Relaxed point defects in CdSiAsP (I212121)

Each is one defect in a periodic cell, named by the atoms that it adds and removes. Nearby atoms may have rearranged, and its site needn't be the most stable one. Unless it was free, the lattice is the bulk crystal's, which may come from another functional.

One Si vacancy (As12Cd12P12Si11, charge -3, atomic moments summing to 0.5 μB), loosely relaxed in r2SCAN:
47
Lattice="-2.8833 -8.7676 -5.3503 2.8833 -8.7676 5.3503 -11.5332 0 0" pbc="T T T"
Cd -8.629 -7.296 -4.243
Si -5.77 -10.278 -4.06
Si -11.528 -10.246 -4.045
Cd -2.87 -7.337 -4.034
As -7.05 -8.779 -2.76
As -10.25 -5.824 -2.771
As -10.273 -11.761 -2.712
As -4.524 -11.713 -2.672
As -4.576 -5.869 -2.655
As -12.703 -8.779 -2.616
Si -5.799 -13.193 -1.303
Si -11.553 -13.125 -1.265
Cd -8.681 -10.225 -1.265
Si -5.784 -7.429 -1.285
Si -11.511 -7.175 -1.288
Cd -8.629 -4.383 -1.266
Cd -3.02 -10.101 -1.171
Cd -2.776 -4.543 -1.185
P -10.108 -14.302 0.022
P -4.261 -14.278 -0.032
P -7.207 -11.95 -0.002
P -1.445 -11.907 0.021
P -10.082 -8.432 -0.005
P -7.208 -6.161 -0.013
P -4.301 -2.698 -0.003
P -10.097 -2.638 0.004
P -7.235 -0.334 -0.01
P -1.445 -0.303 0.014
P -4.313 -8.297 0.086
P -1.442 -6.301 0.069
Cd -5.695 -10.145 1.131
Cd -0.056 -4.471 1.134
Si -8.651 -13.1 1.283
Si -2.858 -13.128 1.305
Cd -0.113 -10.041 1.348
Si -8.642 -7.289 1.32
Cd -5.61 -4.571 1.321
As -1.983 -8.544 2.605
As -9.928 -11.65 2.666
As -4.102 -11.665 2.671
As -7.404 -8.768 2.688
As -3.84 -6.076 2.661
As -9.906 -5.839 2.709
Cd -0.089 -7.436 4.019
Si -8.654 -10.225 4.059
Si -2.826 -10.202 4.053
Cd -5.713 -7.233 4.064

One interstitial P atom (As12Cd12P13Si12, charge +1), loosely relaxed in r2SCAN:
49
Lattice="-2.8833 -8.7676 -5.3503 2.8833 -8.7676 5.3503 -11.5332 0 0" pbc="T T T"
P -10.083 -8.873 -5.261
Si -5.866 -10.182 -4.105
Cd -2.908 -7.322 -4.084
Si -11.48 -10.046 -3.981
Cd -8.626 -7.225 -3.995
As -4.693 -11.901 -2.871
As -10.352 -11.674 -2.686
As -4.567 -5.876 -2.658
As -7.02 -8.786 -2.634
As -12.827 -8.725 -2.572
As -10.397 -5.827 -2.585
Cd -3.2 -4.026 -1.5
Cd -2.918 -10.408 -1.374
Si -5.865 -13.299 -1.295
Si -11.541 -13.139 -1.262
Si -5.793 -7.339 -1.267
Cd -8.615 -4.451 -1.276
Cd -8.662 -10.303 -1.244
Si -11.554 -7.303 -1.17
P -9.814 -2.294 -0.207
P -4.381 -8.629 -0.08
P -10.134 -14.311 0.045
P -4.341 -14.329 0.012
P -7.236 -12.055 -0.018
P -1.469 -11.995 0.026
P -10.047 -8.513 -0.026
P -7.213 -6.161 0.023
P -1.492 -0.275 -0.005
P -4.52 -2.543 0.056
P -1.582 -4.413 0.47
P -1.15 -6.517 0.686
Cd -10.716 -4.088 1.143
Cd -5.852 -10.289 1.24
Cd -0.048 -10.175 1.217
Si -8.689 -13.155 1.318
Si -2.912 -13.145 1.32
Si -3.042 -7.513 1.348
Si -8.663 -7.316 1.292
Cd -5.805 -4.399 1.28
As -9.876 -11.62 2.608
As -4.179 -11.693 2.685
As -1.776 -8.888 2.737
As -7.452 -8.758 2.651
As -4.232 -5.955 2.66
As -9.879 -5.879 2.734
Si -8.691 -10.169 4.036
Si -3.059 -10.196 4.135
Cd -0.128 -7.341 4.053
Cd -5.885 -7.321 4.151

One interstitial P atom (As12Cd12P13Si12, charge +3), loosely relaxed in r2SCAN:
49
Lattice="-2.8833 -8.7676 -5.3503 2.8833 -8.7676 5.3503 -11.5332 0 0" pbc="T T T"
Si -5.827 -10.213 -4.155
Cd -2.869 -7.295 -4.178
Si -11.46 -10.055 -4.076
Cd -8.649 -7.283 -3.997
As -4.666 -11.788 -2.728
As -10.33 -11.645 -2.72
As -7.011 -8.836 -2.682
As -12.78 -8.701 -2.662
As -4.538 -5.894 -2.723
As -10.334 -5.829 -2.595
Si -5.789 -7.352 -1.363
Si -11.501 -13.124 -1.285
Cd -2.794 -10.347 -1.337
Cd -8.725 -10.202 -1.261
Cd -3.03 -4.32 -1.317
Si -11.536 -7.282 -1.223
Cd -8.611 -4.414 -1.242
Si -5.859 -13.13 -1.054
P -4.471 -8.734 -0.152
P -9.923 -2.394 -0.154
P -1.765 -6.266 -0.066
P -10.038 -14.296 -0.035
P -1.419 -12.005 0.02
P -10.111 -8.457 0.038
P -7.163 -6.162 -0.011
P -4.401 -2.618 -0.02
P -1.478 -0.26 -0.028
P -7.133 -0.154 -0.033
P -4.364 -14.301 0.117
P -7.341 -11.952 0.051
Cd 0.059 -10.284 1.244
Si -3.07 -7.688 1.193
Si -8.632 -7.289 1.249
Cd -5.829 -4.354 1.212
Si -2.873 -13.138 1.332
Cd -5.842 -10.311 1.309
Si -8.682 -13.163 1.375
Cd 0.695 -3.862 1.534
P -1.583 -5.442 1.998
As -3.891 -5.744 2.468
As -1.661 -8.855 2.624
As -7.444 -8.74 2.635
As -9.893 -11.709 2.748
As -4.127 -11.698 2.688
As -9.84 -5.894 2.737
Si -8.69 -10.157 4.021
Si -2.925 -10.215 4.037
Cd -5.83 -7.329 4.117
Cd -0.133 -7.283 4.107

One interstitial P atom (As12Cd12P13Si12, charge -1), loosely relaxed in r2SCAN:
49
Lattice="-2.8833 -8.7676 -5.3503 2.8833 -8.7676 5.3503 -11.5332 0 0" pbc="T T T"
P -9.805 -8.846 -5.269
Si -11.156 -10.179 -4.075
Cd -2.924 -7.418 -4.149
Si -5.903 -10.157 -4.03
Cd -8.564 -7.069 -3.942
As -12.685 -8.856 -2.785
As -4.71 -11.716 -2.685
As -4.568 -5.913 -2.697
As -10.161 -11.682 -2.569
As -7.095 -8.752 -2.576
As -10.392 -5.744 -2.555
Cd -2.913 -10.283 -1.4
Si -11.51 -13.141 -1.329
Si -11.579 -7.354 -1.338
Si -5.754 -7.384 -1.258
Cd -2.99 -4.405 -1.259
Si -5.905 -13.11 -1.246
Cd -8.633 -10.22 -1.071
Cd -8.462 -4.61 -1.126
P -9.183 -2.335 -0.479
P -1.464 -11.994 -0.115
P -1.614 -6.279 -0.103
P -10.134 -14.352 0.014
P -4.368 -14.181 0.014
P -4.367 -8.618 0.013
P -10.134 -8.45 0.01
P -4.368 -2.621 0.015
P -7.272 -11.993 0.139
P -7.119 -6.277 0.134
P -11.075 -2.328 0.498
Cd -0.104 -10.217 1.091
Cd -0.266 -4.603 1.148
Si -2.827 -13.11 1.272
Si -2.981 -7.384 1.285
Cd -5.741 -4.405 1.294
Si -8.76 -13.135 1.354
Cd -5.822 -10.281 1.425
Si -8.691 -7.355 1.361
As -10.114 -11.679 2.594
As -1.641 -8.753 2.602
As -9.879 -5.749 2.582
As -4.023 -11.716 2.708
As -4.166 -5.917 2.729
As -7.589 -8.857 2.809
Cd -0.177 -7.07 3.97
Si -9.117 -10.178 4.099
Si -2.831 -10.158 4.057
Cd -5.817 -7.421 4.179
P 1.069 -8.845 5.296

One interstitial P atom (As12Cd12P13Si12, charge -3), loosely relaxed in r2SCAN:
49
Lattice="-2.8833 -8.7676 -5.3503 2.8833 -8.7676 5.3503 -11.5332 0 0" pbc="T T T"
Si -5.497 -10.044 -4.23
Cd -2.935 -7.444 -4.224
Si -11.26 -10.204 -4.098
Cd -8.577 -7.263 -3.818
As -12.758 -8.876 -2.746
As -6.905 -8.837 -2.655
As -4.484 -5.921 -2.667
As -10.146 -11.628 -2.573
As -10.393 -5.802 -2.547
As -5.068 -11.764 -2.423
Cd -3.007 -10.455 -1.487
Si -11.482 -13.129 -1.345
Si -11.581 -7.386 -1.313
Si -5.725 -7.393 -1.285
Cd -2.976 -4.362 -1.212
Cd -8.458 -10.263 -1.13
Si -5.87 -13.362 -1.031
Cd -8.566 -4.594 -1.01
P -9.444 -2.367 -0.406
P -1.461 -12.03 -0.095
P -1.592 -6.286 -0.058
P -10.125 -14.352 0.011
P -4.354 -8.648 -0.016
P -10.061 -8.481 -0.031
P -4.244 -2.491 0.03
P -7.037 -6.231 0.106
P -6.993 -0.133 0.068
P -4.318 -14.408 0.174
P -7.267 -12.109 0.202
P 0.129 -2.251 0.596
Cd -0.075 -10.228 1.11
Si -2.818 -13.172 1.317
Si -3.003 -7.42 1.268
Si -8.639 -7.309 1.296
Cd -5.603 -4.296 1.319
Si -8.783 -13.153 1.41
Cd -5.776 -10.337 1.392
Cd -0.656 -4.501 1.434
As -9.766 -5.498 2.28
As -10.073 -11.656 2.648
As -1.642 -8.737 2.595
As -7.552 -8.843 2.721
As -4.018 -11.753 2.766
As -4.175 -5.979 2.758
Cd -0.136 -6.774 3.618
Si -2.798 -10.173 4.076
Si -9.105 -10.02 4.083
Cd -5.844 -7.445 4.144
P 1.047 -8.525 4.962

One interstitial P atom (As12Cd12P13Si12, charge +2, atomic moments summing to 0.5 μB), loosely relaxed in r2SCAN:
49
Lattice="-2.8833 -8.7676 -5.3503 2.8833 -8.7676 5.3503 -11.5332 0 0" pbc="T T T"
Si -5.831 -10.232 -4.166
Cd -2.897 -7.321 -4.123
Si -11.456 -10.059 -4.024
Cd -8.63 -7.276 -3.985
As -4.671 -11.819 -2.769
As -10.328 -11.665 -2.709
As -7 -8.858 -2.662
As -4.575 -5.886 -2.723
As -12.791 -8.71 -2.618
As -10.342 -5.814 -2.593
Cd -2.884 -10.34 -1.342
Si -5.795 -7.349 -1.344
Cd -8.576 -4.39 -1.299
Cd -3.039 -4.315 -1.337
Si -5.918 -13.223 -1.233
Si -11.483 -13.113 -1.244
Cd -8.731 -10.223 -1.229
Si -11.556 -7.251 -1.214
P -9.878 -2.34 -0.183
P -4.418 -8.623 -0.097
P -10.092 -14.314 0.044
P -7.309 -11.993 0.01
P -1.459 -11.994 -0.01
P -10.135 -8.447 0.048
P -7.193 -6.158 -0.034
P -1.715 -6.153 -0.005
P -4.42 -2.614 -0.035
P -1.489 -0.266 -0.025
P -7.146 -0.161 0.032
P -4.407 -14.288 0.075
Cd -5.827 -10.311 1.229
Si -8.597 -7.334 1.249
Cd -5.797 -4.385 1.238
Cd -10.611 -4.112 1.24
Si -2.9 -13.14 1.297
Cd -0.014 -10.258 1.256
Si -3.085 -7.463 1.279
Si -8.68 -13.154 1.353
P -1.186 -5.299 1.943
As -7.427 -8.789 2.639
As -1.704 -8.79 2.632
As -9.908 -11.701 2.715
As -4.115 -11.663 2.654
As -4.225 -5.909 2.666
As -9.728 -5.986 2.82
Si -8.713 -10.168 4.014
Si -2.944 -10.18 4.047
Cd -5.855 -7.342 4.145
Cd -0.161 -7.285 4.134

One interstitial As atom (As13Cd12P12Si12, charge +1), relaxed in r2SCAN:
49
Lattice="-2.8833 -8.7676 -5.3503 2.8833 -8.7676 5.3503 -11.5332 0 0" pbc="T T T"
Si -5.874 -10.179 -4.151
Cd -2.908 -7.35 -4.102
Si -11.438 -10.077 -4.017
Cd -8.644 -7.213 -4.008
As -4.774 -11.753 -2.757
As -10.285 -11.644 -2.669
As -7.056 -8.8 -2.665
As -4.592 -5.897 -2.724
As -12.791 -8.757 -2.616
As -10.364 -5.822 -2.539
Cd -2.911 -10.396 -1.366
Si -5.962 -13.201 -1.263
Si -5.789 -7.373 -1.328
Cd -8.514 -4.44 -1.317
Cd -3.08 -4.295 -1.34
Si -11.424 -13.127 -1.218
Cd -8.723 -10.188 -1.172
Si -11.609 -7.275 -1.194
P -9.808 -2.31 -0.237
P -4.444 -8.689 -0.089
P -1.833 -6.224 -0.091
P -4.417 -14.258 0.034
P -7.341 -12.012 0.041
P -1.437 -12.006 -0.017
P -7.167 -6.191 -0.008
P -4.438 -2.593 -0.022
P -1.528 -0.236 -0.042
P -7.145 -0.141 0.047
P -10.086 -14.323 0.113
P -10.153 -8.425 0.097
Cd -10.432 -4.215 1.069
Cd -5.832 -10.368 1.243
Si -2.893 -13.148 1.275
Cd -0.029 -10.262 1.278
Si -3.128 -7.484 1.263
Si -8.559 -7.358 1.298
Cd -5.803 -4.384 1.252
Si -8.69 -13.158 1.409
As -1.08 -5.177 1.806
As -1.716 -8.77 2.635
As -4.084 -11.671 2.657
As -7.407 -8.848 2.652
As -4.258 -5.932 2.672
As -9.919 -11.696 2.752
As -9.608 -5.946 2.813
Cd -0.123 -7.182 4.025
Si -8.718 -10.171 4.059
Si -2.946 -10.158 4.058
Cd -5.883 -7.342 4.154

One interstitial As atom (As13Cd12P12Si12, charge +3), relaxed in r2SCAN:
49
Lattice="-2.8833 -8.7676 -5.3503 2.8833 -8.7676 5.3503 -11.5332 0 0" pbc="T T T"
Si -5.82 -10.244 -4.134
Si -11.455 -10.068 -4.098
Cd -2.865 -7.262 -4.149
Cd -8.641 -7.283 -4.01
As -10.358 -11.68 -2.756
As -4.65 -11.745 -2.667
As -7.002 -8.842 -2.68
As -12.786 -8.726 -2.689
As -4.55 -5.873 -2.706
As -10.359 -5.829 -2.653
Si -5.81 -7.332 -1.352
Si -11.564 -13.085 -1.295
Cd -8.717 -10.262 -1.3
Cd -2.847 -10.259 -1.284
Si -11.528 -7.31 -1.287
Cd -8.622 -4.423 -1.303
Cd -2.984 -4.355 -1.265
Si -5.866 -13.174 -1.136
P -9.881 -2.387 -0.224
P -10.101 -14.299 -0.073
P -4.474 -8.636 -0.088
P -7.318 -11.973 0.027
P -1.454 -11.96 0.014
P -10.112 -8.491 -0.029
P -1.646 -6.263 -0.047
P -7.206 -6.139 -0.029
P -4.393 -2.633 -0.016
P -1.414 -0.321 0.047
P -7.132 -0.16 -0.021
P -4.354 -14.301 0.094
Cd 0.052 -10.259 1.242
Si -3.043 -7.562 1.219
Si -8.68 -7.297 1.194
Cd -5.789 -4.398 1.233
Si -8.716 -13.16 1.316
Si -2.879 -13.118 1.325
Cd -5.879 -10.273 1.297
Cd 0.632 -3.71 1.504
As -1.235 -5.615 2.186
As -1.668 -8.826 2.631
As -7.493 -8.696 2.639
As -4.052 -5.845 2.612
As -9.911 -11.717 2.723
As -4.131 -11.666 2.662
As -9.93 -5.891 2.69
Si -8.691 -10.171 3.987
Si -2.923 -10.215 4.053
Cd -5.796 -7.315 4.083
Cd -0.067 -7.417 4.271

One interstitial As atom (As13Cd12P12Si12, charge -1), relaxed in r2SCAN:
49
Lattice="-2.8833 -8.7676 -5.3503 2.8833 -8.7676 5.3503 -11.5332 0 0" pbc="T T T"
P -9.793 -8.827 -5.267
Si -11.144 -10.17 -4.086
Cd -2.921 -7.416 -4.143
Si -5.903 -10.157 -4.034
Cd -8.565 -7.053 -3.933
As -12.673 -8.848 -2.779
As -4.719 -11.719 -2.678
As -4.565 -5.909 -2.699
As -10.165 -11.681 -2.577
As -7.096 -8.747 -2.583
As -10.393 -5.729 -2.55
Cd -2.911 -10.277 -1.399
Si -11.503 -13.141 -1.328
Si -5.752 -7.383 -1.264
Si -11.574 -7.342 -1.336
Cd -2.992 -4.395 -1.257
Si -5.915 -13.113 -1.246
Cd -8.641 -10.212 -1.082
Cd -8.46 -4.617 -1.118
P -9.118 -2.318 -0.515
P -1.462 -11.996 -0.128
P -1.634 -6.287 -0.115
P -10.133 -14.351 0.018
P -4.372 -14.17 0.016
P -4.375 -8.623 0.01
P -10.13 -8.439 0.011
P -4.372 -2.614 0.012
P -7.283 -11.991 0.129
P -7.112 -6.279 0.133
As -11.085 -2.348 0.575
Cd -0.11 -10.21 1.072
Cd -0.279 -4.696 1.209
Si -2.82 -13.106 1.265
Si -2.992 -7.389 1.282
Cd -5.739 -4.401 1.292
Si -8.762 -13.131 1.353
Cd -5.819 -10.3 1.412
Si -8.68 -7.357 1.361
As -10.126 -11.675 2.581
As -1.643 -8.752 2.596
As -9.864 -5.781 2.616
As -4.019 -11.72 2.704
As -4.173 -5.921 2.727
As -7.578 -8.865 2.796
Cd -0.198 -7.076 3.987
Si -9.131 -10.161 4.066
Si -2.837 -10.151 4.054
Cd -5.821 -7.422 4.182
P 1.069 -8.838 5.294

One interstitial As atom (As13Cd12P12Si12, charge -3), loosely relaxed in r2SCAN:
49
Lattice="-2.8833 -8.7676 -5.3503 2.8833 -8.7676 5.3503 -11.5332 0 0" pbc="T T T"
Si -5.495 -10.048 -4.241
Cd -2.931 -7.44 -4.214
Si -11.266 -10.206 -4.122
Cd -8.575 -7.251 -3.813
As -12.741 -8.869 -2.74
As -6.9 -8.836 -2.663
As -4.478 -5.914 -2.665
As -10.15 -11.625 -2.585
As -10.389 -5.783 -2.54
As -5.085 -11.765 -2.402
Cd -3.003 -10.451 -1.479
Si -11.475 -13.127 -1.348
Si -11.57 -7.375 -1.316
Si -5.716 -7.397 -1.291
Cd -2.969 -4.348 -1.212
Cd -8.463 -10.262 -1.145
Si -5.884 -13.369 -1.026
Cd -8.546 -4.598 -0.997
P -9.408 -2.362 -0.45
P -1.456 -12.032 -0.105
P -1.612 -6.296 -0.077
P -10.126 -14.35 0.015
P -4.36 -8.661 -0.016
P -10.055 -8.479 -0.038
P -4.248 -2.489 0.029
P -7.022 -6.237 0.105
P -6.988 -0.121 0.073
P -4.317 -14.399 0.175
P -7.276 -12.106 0.195
As 0.045 -2.271 0.688
Cd -0.078 -10.225 1.093
Si -2.81 -13.167 1.313
Si -3.008 -7.432 1.263
Si -8.631 -7.31 1.285
Cd -5.599 -4.294 1.323
Si -8.786 -13.147 1.412
Cd -5.775 -10.356 1.391
Cd -0.714 -4.61 1.527
As -9.749 -5.487 2.263
As -10.074 -11.645 2.639
As -1.638 -8.737 2.593
As -7.537 -8.83 2.706
As -4.013 -11.756 2.768
As -4.18 -5.987 2.755
Cd -0.13 -6.77 3.623
Si -9.095 -9.994 4.045
Si -2.801 -10.166 4.074
Cd -5.845 -7.44 4.157
P 1.055 -8.513 4.957

One interstitial As atom (As13Cd12P12Si12, charge +2, atomic moments summing to 0.5 μB), relaxed in r2SCAN:
49
Lattice="-2.8833 -8.7676 -5.3503 2.8833 -8.7676 5.3503 -11.5332 0 0" pbc="T T T"
Si -5.845 -10.223 -4.142
Cd -2.896 -7.311 -4.118
Si -11.458 -10.061 -4.044
Cd -8.643 -7.254 -3.995
As -10.337 -11.666 -2.719
As -4.692 -11.748 -2.71
As -7.026 -8.832 -2.664
As -4.579 -5.883 -2.718
As -12.794 -8.728 -2.637
As -10.361 -5.815 -2.593
Cd -2.884 -10.321 -1.322
Si -5.799 -7.35 -1.339
Cd -8.55 -4.416 -1.339
Cd -3.046 -4.318 -1.313
Si -5.932 -13.189 -1.227
Si -11.486 -13.109 -1.244
Cd -8.737 -10.224 -1.236
Si -11.57 -7.274 -1.233
P -9.848 -2.326 -0.237
P -4.436 -8.626 -0.08
P -1.73 -6.202 -0.058
P -10.096 -14.314 0.039
P -7.333 -11.988 0.024
P -1.458 -11.99 -0.011
P -10.142 -8.453 0.039
P -7.195 -6.161 -0.029
P -4.423 -2.609 -0.021
P -1.483 -0.276 0.001
P -7.145 -0.151 0.024
P -4.413 -14.27 0.069
Cd -5.84 -10.318 1.238
Si -8.599 -7.349 1.242
Cd -5.801 -4.389 1.24
Cd -10.482 -4.156 1.154
Si -2.895 -13.137 1.293
Cd -0.018 -10.257 1.257
Si -3.088 -7.464 1.272
Si -8.701 -13.152 1.361
As -1.103 -5.307 1.997
As -4.102 -11.655 2.646
As -7.439 -8.796 2.644
As -1.704 -8.785 2.635
As -9.929 -11.702 2.723
As -4.215 -5.896 2.666
As -9.715 -6.005 2.83
Si -8.726 -10.177 4.017
Si -2.94 -10.177 4.053
Cd -5.854 -7.335 4.13
Cd -0.157 -7.319 4.188

One interstitial Cd atom (As12Cd13P12Si12, charge +1, atomic moments summing to 0.4 μB), relaxed in r2SCAN:
49
Lattice="-2.8833 -8.7676 -5.3503 2.8833 -8.7676 5.3503 -11.5332 0 0" pbc="T T T"
Si -11.395 -10.074 -4.22
Si -5.807 -10.175 -4.112
Cd -2.897 -7.295 -4.113
Cd -8.594 -7.217 -4.101
Cd -1.837 -11.778 -3.051
As -10.309 -11.648 -2.753
As -4.63 -11.646 -2.664
As -12.728 -8.759 -2.75
As -7.023 -8.757 -2.686
As -10.321 -5.817 -2.691
As -4.576 -5.834 -2.723
Si -11.531 -7.313 -1.361
Si -11.51 -13.11 -1.302
Si -5.835 -13.15 -1.289
Cd -8.676 -10.219 -1.273
Si -5.825 -7.268 -1.333
Cd -8.674 -4.368 -1.282
Cd -2.986 -4.295 -1.326
Cd -2.978 -10.052 -1.119
P -1.683 -6.289 -0.247
P -9.967 -2.467 -0.155
P -10.102 -14.326 -0.012
P -4.318 -14.26 -0.046
P -7.275 -11.992 -0.022
P -1.452 -11.939 -0.043
P -10.111 -8.447 -0.041
P -7.242 -6.093 -0.045
P -4.37 -2.573 -0.028
P -1.46 -0.262 -0.016
P -4.523 -8.476 0.055
Cd 0.036 -10.231 1.202
Si -2.99 -7.359 1.244
Si -8.653 -7.293 1.218
Cd -5.777 -4.367 1.193
Si -8.682 -13.155 1.282
Si -2.88 -13.097 1.262
Cd -5.859 -10.32 1.288
Cd -0.591 -5.034 1.515
As -1.651 -8.757 2.568
As -7.461 -8.74 2.628
As -4.126 -5.82 2.61
As -9.888 -11.683 2.667
As -4.102 -11.67 2.662
As -9.854 -5.874 2.679
Si -8.685 -10.178 4.019
Si -2.871 -10.167 3.987
Cd -5.805 -7.264 4.023
Cd -0.057 -7.33 4.094
P -4.214 -8.883 5.244

One interstitial Si atom (As12Cd12P12Si13, charge +4), relaxed in r2SCAN:
49
Lattice="-2.8833 -8.7676 -5.3503 2.8833 -8.7676 5.3503 -11.5332 0 0" pbc="T T T"
Cd -8.661 -6.989 -4.209
Si -11.694 -10.269 -4.086
Si -5.59 -10.175 -4.118
Cd -2.836 -7.316 -4.051
Si -8.656 -10.245 -3.771
As -10.339 -11.802 -2.867
As -6.962 -8.657 -2.907
As -4.521 -11.662 -2.695
As -4.631 -5.916 -2.72
As -10.337 -5.82 -2.664
As -12.758 -8.795 -2.632
Si -5.783 -13.08 -1.335
Si -11.52 -7.318 -1.296
Cd -2.853 -4.605 -1.332
Si -11.527 -13.187 -1.18
Cd -2.891 -10.248 -1.23
Si -5.799 -7.297 -1.219
Cd -8.7 -4.373 -1.242
Cd -8.66 -10.203 -1.019
P -4.266 -14.206 -0.121
P -7.309 -6.177 -0.053
P -1.374 -0.209 -0.054
P -7.222 -11.971 0.012
P -1.405 -11.936 0.025
P -10.091 -8.451 0.045
P -4.337 -8.49 -0.009
P -1.413 -6.183 0.036
P -10.172 -2.675 -0.02
P -10.083 -14.302 0.082
P -4.384 -2.532 0.104
P -7.147 -0.415 0.094
Cd -5.731 -10.248 1.228
Cd -5.72 -4.703 1.209
Si -2.871 -13.116 1.265
Cd 0.03 -10.223 1.264
Si -2.876 -7.346 1.278
Cd -0.02 -4.425 1.274
Si -8.678 -13.106 1.351
Si -8.62 -7.32 1.364
As -9.944 -11.683 2.742
As -4.137 -11.739 2.672
As -7.37 -8.82 2.688
As -1.633 -8.761 2.662
As -4.046 -5.906 2.728
As -9.814 -5.79 2.681
Si -2.887 -10.242 3.912
Si -8.658 -10.223 4.048
Cd 0.014 -7.272 4.076
Cd -5.849 -7.21 4.075

One interstitial Si atom (As12Cd12P12Si13, charge +3, atomic moments summing to 0.5 μB), loosely relaxed in r2SCAN:
49
Lattice="-2.8833 -8.7676 -5.3503 2.8833 -8.7676 5.3503 -11.5332 0 0" pbc="T T T"
Si -11.662 -10.262 -4.061
Si -5.618 -10.193 -4.073
Cd -2.855 -7.299 -4.057
Cd -8.619 -7.11 -4.137
Si -8.655 -10.245 -3.87
As -10.334 -11.71 -2.716
As -4.516 -11.695 -2.681
As -6.965 -8.748 -2.743
As -4.591 -5.855 -2.704
As -10.327 -5.841 -2.673
As -12.77 -8.778 -2.644
Si -5.776 -13.118 -1.314
Si -11.526 -7.314 -1.295
Cd -2.839 -4.522 -1.326
Si -11.571 -13.221 -1.221
Cd -2.891 -10.244 -1.235
Si -5.767 -7.246 -1.238
Cd -8.696 -4.385 -1.244
Cd -8.649 -10.219 -1.024
P -4.284 -14.263 -0.078
P -7.204 -11.993 0.023
P -1.421 -11.961 0.012
P -4.33 -8.466 -0.019
P -10.093 -8.45 0.036
P -1.419 -6.154 0.015
P -7.28 -6.149 -0.023
P -10.148 -2.669 -0.007
P -4.339 -2.547 0.005
P -7.187 -0.383 0.007
P -1.388 -0.237 -0.02
P -10.092 -14.308 0.053
Cd -5.743 -10.223 1.217
Cd 0.028 -10.24 1.235
Cd -5.763 -4.576 1.246
Si -8.664 -13.129 1.329
Si -2.879 -13.126 1.265
Si -8.632 -7.317 1.349
Si -2.877 -7.315 1.265
Cd 0.001 -4.426 1.272
As -4.153 -11.736 2.649
As -1.636 -8.758 2.624
As -9.904 -11.674 2.711
As -7.381 -8.802 2.685
As -9.868 -5.857 2.693
As -4.067 -5.877 2.698
Si -2.892 -10.236 3.877
Si -8.648 -10.222 4.058
Cd -0.012 -7.322 4.101
Cd -5.829 -7.217 4.063

P in place of one Cd atom (As12Cd11P13Si12, charge +3), relaxed in r2SCAN:
48
Lattice="-2.8833 -8.7676 -5.3503 2.8833 -8.7676 5.3503 -11.5332 0 0" pbc="T T T"
P -4.195 -8.846 -5.273
Si -11.557 -10.236 -4.141
Cd -8.646 -7.306 -4.105
P -2.869 -7.293 -4.051
Si -5.717 -10.161 -3.97
As -4.398 -5.917 -2.752
As -4.549 -11.711 -2.665
As -12.89 -8.708 -2.738
As -10.321 -5.856 -2.669
As -10.352 -11.638 -2.634
As -7.007 -8.754 -2.65
Si -11.608 -13.201 -1.339
Si -5.804 -13.161 -1.281
Si -5.722 -7.378 -1.276
Si -11.584 -7.231 -1.283
Cd -8.652 -4.407 -1.268
Cd -8.638 -10.24 -1.221
Cd -2.971 -10.248 -1.219
Cd -2.829 -4.361 -1.205
P -10.108 -8.462 -0.069
P -7.136 -6.094 -0.05
P -10.103 -2.629 -0.051
P -4.336 -14.328 -0.016
P -7.306 -12.062 0.018
P -1.416 -11.96 -0.048
P -1.477 -6.12 0.037
P -4.22 -2.542 -0.011
P -7.182 -0.307 0
P -10.207 -14.467 0.081
P -4.327 -8.514 0.069
Si -2.841 -13.164 1.179
Cd 0.005 -10.191 1.207
Si -8.615 -7.294 1.198
Cd -0.004 -4.364 1.227
Cd -5.743 -4.301 1.25
Cd -5.743 -10.364 1.284
Si -2.904 -7.297 1.335
Si -8.7 -13.157 1.409
As -7.381 -8.761 2.579
As -9.879 -5.869 2.586
As -3.994 -11.801 2.705
As -9.926 -11.606 2.718
As -1.64 -8.762 2.669
As -4.157 -5.829 2.696
Si -2.841 -10.22 4.045
Si -8.574 -10.139 4.032
Cd -0.013 -7.258 4.049
Cd -5.754 -7.367 4.086

P in place of one Cd atom (As12Cd11P13Si12, charge +1), loosely relaxed in r2SCAN:
48
Lattice="-2.8833 -8.7676 -5.3503 2.8833 -8.7676 5.3503 -11.5332 0 0" pbc="T T T"
P -2.896 -7.328 -4.294
Si -11.582 -10.184 -4.119
Cd -8.654 -7.312 -4.109
Si -5.834 -10.337 -4.037
As -12.922 -8.635 -2.784
As -4.36 -5.992 -2.817
As -4.553 -11.742 -2.681
As -10.349 -11.626 -2.678
As -7.021 -8.815 -2.696
As -10.301 -5.797 -2.698
Si -5.767 -13.155 -1.271
Si -11.507 -13.14 -1.276
Cd -2.951 -10.219 -1.292
Si -5.714 -7.405 -1.348
Si -11.588 -7.197 -1.328
Cd -8.632 -4.398 -1.253
Cd -2.828 -4.386 -1.291
Cd -8.666 -10.233 -1.233
P -1.437 -11.942 -0.063
P -10.14 -8.449 -0.063
P -7.162 -6.17 -0.075
P -4.308 -14.348 -0.017
P -7.147 -11.916 0.01
P -4.297 -8.484 0.037
P -1.454 -6.09 0.042
P -4.36 -2.705 -0.024
P -10.095 -2.635 -0.021
P -7.22 -0.289 -0.03
P -10.094 -14.213 0.179
P -1.452 -0.321 0.183
Si -2.813 -13.188 1.196
Cd -0.016 -10.2 1.227
Si -8.631 -7.324 1.241
Si -8.588 -13.013 1.333
Cd -5.704 -10.24 1.318
Si -2.89 -7.278 1.338
Cd -5.824 -4.405 1.253
Cd 0.059 -4.399 1.294
As -4.023 -11.789 2.671
As -9.874 -11.591 2.701
As -1.651 -8.763 2.698
As -7.404 -8.74 2.699
As -9.824 -5.881 2.696
As -4.155 -5.83 2.722
Si -2.883 -10.251 4.046
Si -8.654 -10.167 4.109
Cd 0.058 -7.369 4.14
Cd -5.836 -7.223 4.192
